Relaxed point defects in YVO4 (I41/a)

Each is one defect in a periodic cell, named by the atoms that it adds and removes. Nearby atoms may have rearranged, and its site needn't be the most stable one. Unless it was free, the lattice is the bulk crystal's, which may come from another functional.

Pd in place of one Y atom (O40PdV10Y9, charge -1, atomic moments summing to 1.9 μB), loosely relaxed in r2SCAN:
60
Lattice="7.5419 2.514 -5.6017 -2.514 7.5419 -5.6017 7.5419 2.514 5.6017" pbc="T T T"
O 4.279 7.53 -7.909
O 5.789 10.039 -7.861
Y 7.552 6.224 -6.979
V 5.025 8.77 -6.968
O 6.299 8.004 -6.073
O 1.302 8.062 -6.116
O 3.744 9.539 -6.092
O 8.766 9.516 -6.108
O 6.353 5.491 -5.062
O 1.254 5.551 -5.128
O 3.782 7.012 -5.128
O 8.791 7.016 -5.107
O -1.296 7.055 -5.09
O 11.324 10.585 -5.109
Y 2.525 3.788 -4.216
V -0.036 6.3 -4.215
V 5.07 6.262 -4.215
V 10.054 6.26 -4.203
Y 2.499 8.777 -4.216
Y 7.544 8.783 -4.202
V 10.057 11.336 -4.205
Pd 7.523 3.794 -3.82
O 5.773 2.553 -3.306
O -0.739 5.009 -3.292
O 4.287 5.025 -3.287
O 9.291 5.001 -3.302
O 0.74 7.55 -3.292
O 5.766 7.555 -3.29
O 10.791 7.556 -3.3
O 9.321 10.039 -3.304
O 3.31 2.52 -2.389
O 11.768 5.017 -2.393
O 1.79 4.981 -2.298
O 3.239 7.582 -2.296
O 8.288 7.555 -2.303
O 13.304 7.604 -2.325
O 6.807 9.995 -2.333
O 6.774 5.035 -2.236
V 2.549 1.245 -1.469
V 12.532 6.291 -1.473
Y 5.007 3.768 -1.41
Y 10.072 3.765 -1.42
V 2.511 6.283 -1.412
V 7.546 6.313 -1.36
Y 10.058 8.795 -1.398
Y 5.024 8.851 -1.378
O 1.332 2.013 -0.606
O 13.751 5.522 -0.613
O 8.828 5.539 -0.488
O 3.797 5.563 -0.503
O 11.276 7.016 -0.506
O 6.266 7.063 -0.468
O 3.794 3.033 0.474
O 8.812 3.009 0.472
O 6.265 4.524 0.484
O 11.285 4.499 0.472
V 7.542 3.767 1.375
Y 5.023 6.302 1.403
O 6.79 2.505 2.285
O 8.291 5.032 2.284

Pd in place of one Y atom (O40PdV10Y9, charge +1), loosely relaxed in r2SCAN:
60
Lattice="7.5419 2.514 -5.6017 -2.514 7.5419 -5.6017 7.5419 2.514 5.6017" pbc="T T T"
O 4.3 7.49 -7.91
O 5.798 9.876 -7.712
Y 7.559 6.339 -7.027
V 4.987 8.698 -6.864
O 1.218 8.02 -6.102
O 3.642 9.524 -6.103
O 8.714 9.483 -6.137
O 6.237 7.871 -5.92
O 1.263 5.54 -5.132
O 6.471 5.452 -5.067
O 3.764 7.028 -5.129
O 8.823 7.008 -5.145
O -1.442 7.11 -5.063
O 11.293 10.586 -5.146
Pd 7.542 3.768 -4.745
V -0.065 6.268 -4.261
V 5.097 6.3 -4.264
Y 2.54 3.774 -4.216
V 9.974 6.171 -4.196
Y 2.489 8.793 -4.216
Y 7.584 8.794 -4.203
V 10.142 11.42 -4.196
O 6.022 2.769 -3.511
O 9.067 4.77 -3.51
O 4.356 5.055 -3.357
O 0.676 7.512 -3.355
O -0.715 5.017 -3.28
O 5.747 7.548 -3.281
O 10.737 7.456 -3.283
O 9.381 10.131 -3.287
O 3.381 2.5 -2.354
O 1.853 4.976 -2.313
O 11.719 5.028 -2.344
O 3.183 7.584 -2.313
O 8.275 7.587 -2.31
O 13.291 7.561 -2.324
O 6.827 10.032 -2.327
O 6.78 5.196 -2.11
V 2.557 1.249 -1.463
V 12.528 6.293 -1.459
Y 9.963 3.714 -1.431
Y 5.129 3.822 -1.432
V 2.516 6.282 -1.397
Y 5.018 8.738 -1.426
Y 10.058 8.796 -1.434
V 7.584 6.379 -1.264
O 1.194 1.989 -0.561
O 13.89 5.542 -0.562
O 3.859 5.593 -0.535
O 8.931 5.555 -0.503
O 11.352 7.06 -0.496
O 6.331 7.2 -0.321
O 3.713 3.01 0.457
O 8.797 3.006 0.524
O 6.293 4.531 0.529
O 11.374 4.525 0.461
V 7.546 3.768 1.442
Y 4.987 6.286 1.4
O 6.767 2.5 2.336
O 8.323 5.037 2.339

Pd in place of one Y atom (O40PdV10Y9, charge +3), loosely relaxed in r2SCAN:
60
Lattice="7.5419 2.514 -5.6017 -2.514 7.5419 -5.6017 7.5419 2.514 5.6017" pbc="T T T"
O 4.019 7.564 -7.958
O 5.234 9.901 -7.991
Y 7.596 6.334 -7.071
V 4.721 8.553 -6.747
O 6.263 8.065 -6.162
O 8.674 9.506 -6.188
O 1.212 7.966 -6.114
O 3.924 7.141 -5.319
O 1.302 5.505 -5.073
O 8.821 7.037 -5.137
O -1.405 7.161 -5.114
O 6.545 5.539 -5.03
O 11.295 10.661 -4.994
Pd 7.704 3.835 -4.752
V -0.089 6.227 -4.284
V 5.12 6.258 -4.282
Y 2.575 3.728 -4.193
V 9.97 6.197 -4.194
Y 2.432 8.794 -4.172
Y 7.5 8.756 -4.243
V 10.074 11.281 -3.991
O 9.097 4.755 -3.513
O 4.378 5.029 -3.367
O 9.28 9.896 -3.402
O -0.775 5.042 -3.255
O 0.576 7.482 -3.33
O 5.702 7.553 -3.337
O 6.644 2.845 -3.221
O 10.738 7.411 -3.226
O 3.668 2.344 -2.441
O 6.828 10.031 -2.351
O 1.91 4.917 -2.283
O 11.729 4.99 -2.257
O 3.171 7.561 -2.345
O 8.205 7.561 -2.303
O 13.288 7.598 -2.279
O 6.733 5.251 -2.038
V 2.612 1.221 -1.513
Y 9.911 3.715 -1.465
V 2.486 6.293 -1.399
V 12.572 6.284 -1.421
Y 9.991 8.644 -1.4
Y 4.984 8.755 -1.403
Y 5.053 3.928 -1.32
V 7.576 6.394 -1.194
O 1.294 2.039 -0.623
O 8.99 5.574 -0.524
O 13.927 5.59 -0.489
O 3.837 5.69 -0.473
O 6.06 2.048 -0.424
O 11.416 7.043 -0.421
O 6.346 7.285 -0.248
O 8.734 3.012 0.447
O 3.717 3.043 0.465
O 11.49 4.484 0.576
O 6.308 4.598 0.57
Y 4.979 6.299 1.442
V 7.545 3.774 1.45
O 8.394 5.009 2.349
O 6.747 2.522 2.351

Pd in place of one Y atom (O40PdV10Y9, charge -2, atomic moments summing to 1 μB), loosely relaxed in r2SCAN:
60
Lattice="7.5419 2.514 -5.6017 -2.514 7.5419 -5.6017 7.5419 2.514 5.6017" pbc="T T T"
O 4.283 7.51 -7.902
O 5.794 9.991 -7.827
Y 7.54 6.234 -6.974
V 5.026 8.757 -6.94
O 6.319 8.001 -6.05
O 1.304 8.055 -6.122
O 8.771 9.521 -6.116
O 3.731 9.555 -6.084
O 1.284 5.519 -5.128
O 6.286 5.54 -5.103
O -1.219 7.016 -5.141
O 3.761 7.029 -5.123
O 8.786 7.02 -5.115
O 11.33 10.581 -5.118
Y 2.539 3.773 -4.222
V 10.047 6.25 -4.209
V -0.017 6.272 -4.218
V 5.055 6.285 -4.205
Y 2.49 8.784 -4.223
Y 7.553 8.773 -4.194
V 10.062 11.339 -4.212
Pd 7.521 3.773 -3.878
O 5.779 2.555 -3.327
O -0.74 4.99 -3.285
O 4.275 5.021 -3.29
O 9.279 4.994 -3.326
O 0.75 7.544 -3.299
O 10.786 7.547 -3.301
O 5.761 7.589 -3.289
O 9.327 10.038 -3.308
O 3.321 2.521 -2.384
O 11.758 5.007 -2.391
O 1.781 4.979 -2.301
O 3.248 7.578 -2.302
O 8.278 7.584 -2.291
O 13.308 7.589 -2.333
O 6.802 10.018 -2.344
O 6.744 5.124 -2.177
V 2.551 1.252 -1.466
V 12.532 6.283 -1.477
Y 5.04 3.776 -1.427
Y 10.04 3.759 -1.437
V 2.512 6.281 -1.42
Y 5.036 8.842 -1.373
Y 10.059 8.791 -1.403
V 7.546 6.338 -1.312
O 1.332 2.024 -0.606
O 13.752 5.516 -0.616
O 8.846 5.514 -0.481
O 3.796 5.558 -0.511
O 11.278 7.014 -0.515
O 6.25 7.088 -0.416
O 3.797 3.032 0.464
O 8.807 2.998 0.486
O 6.267 4.531 0.499
O 11.282 4.494 0.463
V 7.543 3.767 1.385
Y 5.014 6.31 1.41
O 6.779 2.511 2.294
O 8.298 5.031 2.291

Pd in place of one Y atom (O40PdV10Y9, atomic moments summing to 1 μB), loosely relaxed in r2SCAN:
60
Lattice="7.5419 2.514 -5.6017 -2.514 7.5419 -5.6017 7.5419 2.514 5.6017" pbc="T T T"
O 4.292 7.5 -7.912
O 5.793 9.902 -7.729
Y 7.588 6.311 -7.014
V 4.998 8.709 -6.88
O 1.224 8.025 -6.107
O 3.666 9.521 -6.092
O 8.711 9.486 -6.137
O 6.246 7.87 -5.943
O 1.258 5.545 -5.133
O 3.771 7.021 -5.129
O 8.844 7.022 -5.131
O 11.273 10.571 -5.133
O 6.489 5.452 -5.041
O -1.458 7.109 -5.038
Pd 7.541 3.767 -4.701
V -0.071 6.276 -4.262
V 5.104 6.289 -4.263
Y 2.55 3.777 -4.226
V 10.037 6.208 -4.189
Y 2.479 8.791 -4.226
Y 7.57 8.78 -4.199
V 10.082 11.384 -4.189
O 5.88 2.662 -3.425
O 9.21 4.877 -3.426
O 4.357 5.053 -3.354
O 0.674 7.513 -3.353
O -0.708 5.019 -3.276
O 5.739 7.545 -3.276
O 10.793 7.5 -3.266
O 9.325 10.093 -3.267
O 3.36 2.516 -2.371
O 11.732 5.015 -2.367
O 1.855 4.98 -2.313
O 3.179 7.582 -2.313
O 8.284 7.576 -2.311
O 13.331 7.588 -2.326
O 6.786 10.004 -2.328
O 6.784 5.171 -2.127
V 2.56 1.239 -1.499
V 12.525 6.3 -1.498
Y 9.978 3.741 -1.435
Y 5.113 3.794 -1.436
V 2.515 6.282 -1.389
Y 4.988 8.765 -1.413
Y 10.059 8.796 -1.426
V 7.575 6.369 -1.28
O 1.283 2.007 -0.593
O 13.803 5.525 -0.596
O 3.862 5.592 -0.537
O 8.907 5.557 -0.492
O 11.348 7.053 -0.503
O 6.323 7.201 -0.343
O 3.783 3.037 0.466
O 8.787 2.992 0.507
O 6.302 4.545 0.511
O 11.306 4.5 0.469
V 7.545 3.768 1.425
Y 5.001 6.3 1.403
O 6.756 2.502 2.312
O 8.333 5.034 2.315

Pd in place of one Y atom (O40PdV10Y9, charge +2, atomic moments summing to 0.9 μB), loosely relaxed in r2SCAN:
60
Lattice="7.5419 2.514 -5.6017 -2.514 7.5419 -5.6017 7.5419 2.514 5.6017" pbc="T T T"
O 4.287 7.497 -7.917
O 5.764 9.875 -7.716
Y 7.554 6.334 -7.046
V 4.969 8.691 -6.856
O 1.208 8.028 -6.1
O 3.617 9.522 -6.108
O 8.724 9.479 -6.131
O 6.243 7.876 -5.933
O 6.475 5.444 -5.082
O 1.252 5.54 -5.137
O 3.778 7.03 -5.132
O 8.809 6.997 -5.128
O -1.454 7.114 -5.079
O 11.305 10.594 -5.136
Pd 7.536 3.765 -4.764
V -0.076 6.273 -4.272
V 5.107 6.298 -4.269
Y 2.548 3.778 -4.212
V 9.965 6.187 -4.179
Y 2.49 8.788 -4.212
Y 7.578 8.799 -4.205
V 10.153 11.41 -4.184
O 6.078 2.814 -3.531
O 8.99 4.717 -3.529
O 4.38 5.046 -3.355
O 0.648 7.533 -3.363
O -0.724 5.026 -3.293
O 5.76 7.542 -3.288
O 10.739 7.463 -3.292
O 9.385 10.128 -3.293
O 3.413 2.496 -2.365
O 11.681 5.034 -2.36
O 1.849 4.978 -2.319
O 3.185 7.58 -2.322
O 8.3 7.578 -2.319
O 13.283 7.561 -2.338
O 6.833 10.033 -2.337
O 6.83 5.198 -2.127
V 2.56 1.255 -1.477
V 12.521 6.289 -1.477
Y 9.957 3.689 -1.42
Y 5.144 3.837 -1.435
V 2.519 6.279 -1.402
Y 5.019 8.746 -1.444
Y 10.061 8.803 -1.421
V 7.614 6.39 -1.258
O 1.194 1.993 -0.578
O 13.884 5.539 -0.58
O 3.854 5.589 -0.531
O 8.958 5.556 -0.508
O 11.359 7.056 -0.498
O 6.333 7.195 -0.34
O 3.669 3.01 0.466
O 8.792 3.003 0.517
O 6.297 4.536 0.513
O 11.409 4.52 0.466
V 7.545 3.77 1.437
Y 4.994 6.287 1.394
O 6.757 2.506 2.329
O 8.331 5.036 2.33

Pd in place of one Y atom (O112PdV28Y27, charge -3), relaxed in r2SCAN:
168
Lattice="0 -5.0279 -11.2035 -2.514 12.5698 -5.6017 12.5698 -2.514 5.6017" pbc="T T T"
V 0.011 6.286 -15.394
O -0.741 4.974 -14.512
O 1.758 5.007 -13.513
O -1.765 7.48 -13.448
Y -0.021 3.779 -12.607
Y 5.03 3.784 -12.604
V 2.497 6.294 -12.615
Y 0.002 -1.318 -12.55
O 3.796 0.521 -11.712
O 1.236 2.01 -11.703
O 3.758 5.541 -11.702
O 1.227 7.03 -11.704
O -1.227 5.499 -11.644
O 3.832 -1.998 -10.709
O 1.209 -0.504 -10.727
O -1.24 3.009 -10.697
O 3.785 3.028 -10.712
O 8.851 3.012 -10.725
O 1.229 4.51 -10.713
O 6.224 4.512 -10.711
O -1.245 8.055 -10.702
Y 5 -3.775 -9.81
V 2.52 -1.247 -9.822
Y 0.009 1.217 -9.8
Y 5.03 1.256 -9.802
Y 10.05 1.288 -9.795
V 2.511 3.776 -9.812
V 7.538 3.761 -9.825
Y -0.008 6.281 -9.818
Y 5.054 6.286 -9.817
Pd 0.008 -3.789 -9.649
O 3.271 -4.979 -8.885
O 6.806 -2.536 -8.903
O 8.283 0.002 -8.9
O 3.257 0.063 -8.914
O 1.769 2.515 -8.896
O 6.798 2.457 -8.914
O 3.244 5.055 -8.905
O 1.765 7.521 -8.896
O -1.779 10.068 -8.878
O 1.826 -2.435 -8.843
O 8.227 4.951 -8.846
O 5.783 -5.012 -7.91
O 4.313 -2.541 -7.894
O 9.319 -2.536 -7.912
O 5.769 0.014 -7.91
O 10.798 0.004 -7.914
O 0.73 0.081 -7.884
O 9.325 2.432 -7.883
O -0.743 2.513 -7.907
O 4.286 2.505 -7.913
O 0.736 5.055 -7.91
O 5.738 5.056 -7.891
O -0.737 7.504 -7.912
O 4.274 7.518 -7.91
O 0.744 10.068 -7.921
Y 7.592 6.284 -7.051
Y 2.46 -3.764 -7.049
Y 7.547 -3.768 -6.991
V 5.029 -1.258 -6.999
V 10.055 -1.261 -7.001
V 0.004 -1.223 -6.962
Y 2.516 1.242 -7.025
Y 7.542 1.272 -7.023
V 10.047 3.736 -6.959
V 0.002 3.776 -7.001
V 5.021 3.774 -6.996
Y 2.515 6.283 -7.006
V 0.002 8.792 -7.016
V 5.033 8.79 -7.013
O 11.242 -7.041 -6.155
O 8.719 -5.551 -6.121
O 1.292 -1.998 -6.067
O 6.307 -1.99 -6.086
O 11.339 -1.984 -6.111
O 3.751 -0.52 -6.095
O 8.778 -0.509 -6.099
O 1.28 3.035 -6.102
O 6.3 3.038 -6.092
O 3.735 4.51 -6.09
O 8.754 4.519 -6.073
O 1.276 8.054 -6.101
O 6.303 8.061 -6.1
O -1.273 9.51 -6.116
O 3.758 9.527 -6.102
O 11.229 -4.475 -5.17
O -1.177 12.009 -5.165
O 6.285 -4.515 -5.11
O 3.745 -3.04 -5.115
O 8.742 -3.027 -5.101
O 1.28 0.524 -5.11
O 6.306 0.525 -5.11
O 3.761 1.994 -5.122
O 8.776 2.001 -5.104
O 1.278 5.545 -5.108
O 6.302 5.56 -5.12
O -1.279 7.015 -5.098
O 3.744 7.024 -5.112
O 8.777 7.035 -5.096
O 1.318 10.573 -5.103
V 5.017 -3.77 -4.204
V 10.047 -3.775 -4.196
Y 2.503 -1.263 -4.205
Y 7.55 -1.262 -4.208
V -0.004 1.254 -4.207
V 5.032 1.264 -4.203
V 10.061 1.262 -4.207
Y 2.518 3.764 -4.196
Y 7.548 3.791 -4.21
V -0.002 6.275 -4.195
V 5.028 6.288 -4.211
V 10.054 6.293 -4.197
Y 2.498 8.806 -4.203
Y 7.542 8.81 -4.203
O 9.296 -5.072 -3.285
O 5.766 -2.493 -3.301
O 10.795 -2.467 -3.306
O 4.3 -0.025 -3.309
O 9.313 -0.005 -3.296
O 0.744 2.526 -3.303
O 5.79 2.537 -3.305
O 10.794 2.53 -3.283
O -0.724 4.995 -3.288
O 4.295 5.009 -3.305
O 9.317 5.016 -3.284
O 0.74 7.55 -3.292
O 5.759 7.564 -3.302
O 4.264 10.033 -3.304
O 3.299 2.54 -2.36
O 6.756 10.035 -2.361
O 8.279 -2.49 -2.307
O 1.786 -0.041 -2.33
O 6.809 -0.02 -2.305
O 8.286 2.545 -2.31
O 1.776 5.003 -2.307
O 6.804 5.02 -2.312
O 3.248 7.56 -2.309
O 8.281 7.57 -2.304
O 11.823 -4.974 -2.245
Y 5.022 -1.259 -1.392
Y 10.071 -1.271 -1.409
V 2.551 1.25 -1.44
V 7.557 1.258 -1.408
Y 5.022 3.762 -1.401
Y 10.057 3.776 -1.396
V 2.504 6.283 -1.403
V 7.551 6.293 -1.4
Y 10.059 8.857 -1.346
O 1.326 2.001 -0.558
O 3.855 0.526 -0.524
O 8.839 0.525 -0.506
O 6.293 1.999 -0.496
O 11.301 2.005 -0.487
O 8.819 5.532 -0.499
O 6.264 7.027 -0.505
O 11.274 -2.987 -0.448
O 8.807 -1.986 0.484
O 6.287 -0.517 0.489
O 11.297 -0.499 0.493
O 8.83 3.025 0.491
O 6.275 4.511 0.486
V 7.544 -1.257 1.412
Y 10.066 1.256 1.411
V 7.546 3.763 1.393
O 11.832 -2.529 2.31
O 8.283 0.033 2.299
O 10.795 0.031 3.274
V 10.021 -1.252 4.168
